Relaxed structures: Fdd2 Ba3P4(100) on P3121 Te(10-10)

2 cells of Ba3P4(100) on 4 of Te(10-10), with [001] along [0001]; the film is strained by −1.9% and −3.8% in the plane and +2.1% along its normal. The learned potential PET-MAD placed the film on the substrate, for up to three pairs of terminations. DFT then relaxed up to 6 Å on each side of the interface, with the rest of the substrate held and the rest of the film rigid, and the same atoms of each slab alone.

The interface (36 Ba, 48 P and 72 Te atoms), relaxed in r2SCAN+rVV10:
156
Lattice="0 5.9503 0 -17.8663 0 0 0 0 60.48" pbc="T T F"
Te -15.118 5.838 7.337
Te -10.651 5.838 7.337
Te -6.184 5.838 7.337
Te -1.718 5.838 7.337
Te -16.798 1.902 8.25
Te -12.331 1.902 8.25
Te -7.864 1.902 8.25
Te -3.398 1.902 8.25
Te -15.049 3.876 9.362
Te -10.583 3.876 9.362
Te -6.116 3.876 9.362
Te -1.65 3.876 9.362
Te -17.294 5.936 11.258
Te -12.827 5.936 11.258
Te -8.361 5.936 11.258
Te -3.894 5.936 11.258
Te -14.585 1.983 12.271
Te -10.118 1.983 12.271
Te -5.651 1.983 12.271
Te -1.185 1.983 12.271
Te -17.274 3.967 13.297
Te -12.807 3.967 13.297
Te -8.341 3.967 13.297
Te -3.874 3.967 13.297
Te -15.041 0 15.113
Te -10.574 0 15.113
Te -6.107 0 15.113
Te -1.641 0 15.113
Te -16.818 1.983 16.139
Te -12.351 1.983 16.139
Te -7.885 1.983 16.139
Te -3.418 1.983 16.139
Te -15.041 3.967 17.165
Te -10.574 3.967 17.165
Te -6.107 3.967 17.165
Te -1.641 3.967 17.165
Te -17.274 0 18.981
Te -12.807 0 18.981
Te -8.341 0 18.981
Te -3.874 0 18.981
Te -14.585 1.983 20.008
Te -10.118 1.983 20.008
Te -5.651 1.983 20.008
Te -1.185 1.983 20.008
Te -17.274 3.967 21.034
Te -12.807 3.967 21.034
Te -8.341 3.967 21.034
Te -3.874 3.967 21.034
Te -15.041 0 22.849
Te -10.574 0 22.849
Te -6.107 0 22.849
Te -1.641 0 22.849
Te -16.818 1.983 23.876
Te -12.351 1.983 23.876
Te -7.885 1.983 23.876
Te -3.418 1.983 23.876
Te -10.564 3.965 24.928
Te -6.124 3.986 24.893
Te -1.663 3.973 24.878
Te -14.695 4.225 25.05
Te -17.324 5.896 26.308
Te -8.356 0.171 26.544
Te -12.804 5.321 27.03
Te -9.921 2.105 27.784
Te -16.803 3.464 27.869
Te -1.434 1.221 28.056
Te -3.8 5.646 28.196
Te -5.468 2.044 28.28
Te -7.995 4.165 28.546
Te -14.571 0.636 28.827
P -15.612 4.524 29.774
P -6.611 0.732 30.034
Te -11.171 4.993 30.343
Te -2.121 2.684 30.609
P -8.085 2.075 30.996
P -17.092 5.586 31.034
Ba -11.143 2.056 31.801
Ba -16.821 2.517 31.929
Ba -2.205 5.596 31.929
Ba -8.174 5.042 32.009
Ba -5.082 2.442 32.178
Ba -13.896 5.381 32.264
P -8.139 2.141 33.278
P -16.971 5.415 33.293
P -13.905 2.421 33.608
P -5.003 5.419 33.596
P -0.482 3.999 34.299
P -9.487 0.78 34.356
P -3.693 0.842 34.71
P -12.537 3.764 34.709
Ba -0.555 0.967 35.745
Ba -9.471 3.77 35.747
Ba -3.514 3.814 35.814
Ba -12.492 0.805 35.877
Ba -6.648 0.877 35.94
Ba -15.561 3.884 35.93
P -3.532 0.804 37.041
P -12.465 3.779 37.041
P -15.592 0.94 37.381
P -6.659 3.915 37.381
P -11.128 2.43 38.149
P -2.195 5.405 38.149
P -16.932 2.291 38.49
P -7.999 5.266 38.49
Ba -8.092 2.294 39.648
Ba -2.163 2.4 39.574
Ba -17.025 5.269 39.648
Ba -11.097 5.375 39.574
Ba -13.95 2.397 39.739
Ba -5.017 5.372 39.739
P -17.05 2.293 40.832
P -8.117 5.268 40.832
P -4.997 2.416 41.158
P -13.931 5.391 41.158
P -0.533 0.928 41.935
P -9.466 3.903 41.935
P -12.582 0.812 42.263
P -3.649 3.787 42.263
Ba -3.628 0.807 43.447
Ba -9.48 0.909 43.356
Ba -12.561 3.782 43.447
Ba -0.547 3.884 43.356
Ba -15.563 0.908 43.517
Ba -6.63 3.883 43.517
P -12.465 0.804 44.606
P -3.532 3.779 44.606
P -6.659 0.94 44.946
P -15.592 3.915 44.946
P -2.195 2.43 45.713
P -11.128 5.405 45.713
P -7.999 2.291 46.054
P -16.932 5.266 46.054
Ba -11.097 2.4 47.138
Ba -2.163 5.375 47.138
Ba -17.025 2.294 47.213
Ba -8.092 5.269 47.213
Ba -4.963 2.355 47.328
Ba -13.897 5.33 47.328
P -8.064 2.333 48.323
P -16.997 5.308 48.323
P -14.065 2.078 49.183
P -5.132 5.053 49.183
P -9.404 1.043 49.517
P -0.471 4.018 49.517
P -3.682 0.694 49.774
P -12.615 3.67 49.774
Ba -0.706 1.114 50.532
Ba -9.639 4.089 50.532
Ba -6.486 1.366 50.889
Ba -15.42 4.342 50.889
Ba -11.879 1.179 51.809
Ba -2.946 4.154 51.809
P -3.809 1.138 52.122
P -12.742 4.113 52.122
P -1.983 1.108 53.203
P -10.916 4.083 53.203

The strained slab of Fdd2 Ba3P4(100) alone (36 Ba and 48 P atoms), relaxed in r2SCAN+rVV10:
84
Lattice="0 5.9503 0 -17.8663 0 0 0 0 38.4" pbc="T T F"
P -6.472 2.686 7.541
P -15.404 5.654 7.541
P -17.257 5.653 8.55
P -8.325 2.682 8.55
Ba -16.427 2.718 8.939
Ba -7.495 5.696 8.944
Ba -10.998 2.805 9.778
Ba -2.064 5.785 9.779
Ba -5.218 2.62 10.213
Ba -14.158 5.594 10.218
P -8.169 2.268 10.931
P -17.105 5.235 10.93
P -13.854 2.544 11.21
P -4.921 5.521 11.21
P -9.569 0.688 11.613
P -0.642 3.656 11.608
P -3.606 0.883 12.407
P -12.538 3.858 12.407
Ba -0.484 0.861 13.373
Ba -9.417 3.839 13.373
Ba -12.453 0.853 13.506
Ba -6.705 0.851 13.54
Ba -15.638 3.825 13.54
Ba -3.523 3.828 13.507
P -3.503 0.814 14.682
P -12.436 3.789 14.682
P -15.563 0.95 15.022
P -6.63 3.925 15.022
P -11.099 2.44 15.79
P -2.166 5.415 15.79
P -16.903 2.301 16.131
P -7.97 5.277 16.131
Ba -2.135 2.41 17.215
Ba -11.068 5.385 17.215
Ba -8.063 2.304 17.289
Ba -16.996 5.28 17.289
Ba -13.921 2.407 17.38
Ba -4.988 5.382 17.38
P -17.021 2.303 18.473
P -8.088 5.279 18.473
P -4.969 2.426 18.799
P -13.902 5.401 18.799
P -0.504 0.938 19.576
P -9.438 3.914 19.576
P -12.553 0.822 19.904
P -3.62 3.797 19.904
Ba -9.452 0.919 20.997
Ba -0.518 3.894 20.997
Ba -3.6 0.818 21.087
Ba -12.533 3.793 21.087
Ba -15.534 0.918 21.158
Ba -6.601 3.893 21.158
P -12.436 0.814 22.246
P -3.503 3.789 22.246
P -6.63 0.95 22.586
P -15.563 3.925 22.586
P -2.166 2.44 23.354
P -11.099 5.415 23.354
P -7.97 2.301 23.695
P -16.903 5.277 23.695
Ba -11.068 2.41 24.779
Ba -2.135 5.385 24.779
Ba -16.996 2.304 24.854
Ba -8.063 5.28 24.854
Ba -4.935 2.365 24.969
Ba -13.868 5.34 24.969
P -8.035 2.343 25.964
P -16.968 5.318 25.964
P -14.036 2.088 26.824
P -5.103 5.064 26.824
P -9.376 1.053 27.158
P -0.443 4.028 27.158
P -3.654 0.705 27.415
P -12.587 3.68 27.415
Ba -0.677 1.124 28.173
Ba -9.61 4.1 28.173
Ba -6.458 1.377 28.529
Ba -15.391 4.352 28.529
Ba -11.851 1.19 29.45
Ba -2.918 4.165 29.45
P -3.78 1.148 29.763
P -12.714 4.123 29.763
P -1.954 1.118 30.844
P -10.888 4.093 30.844
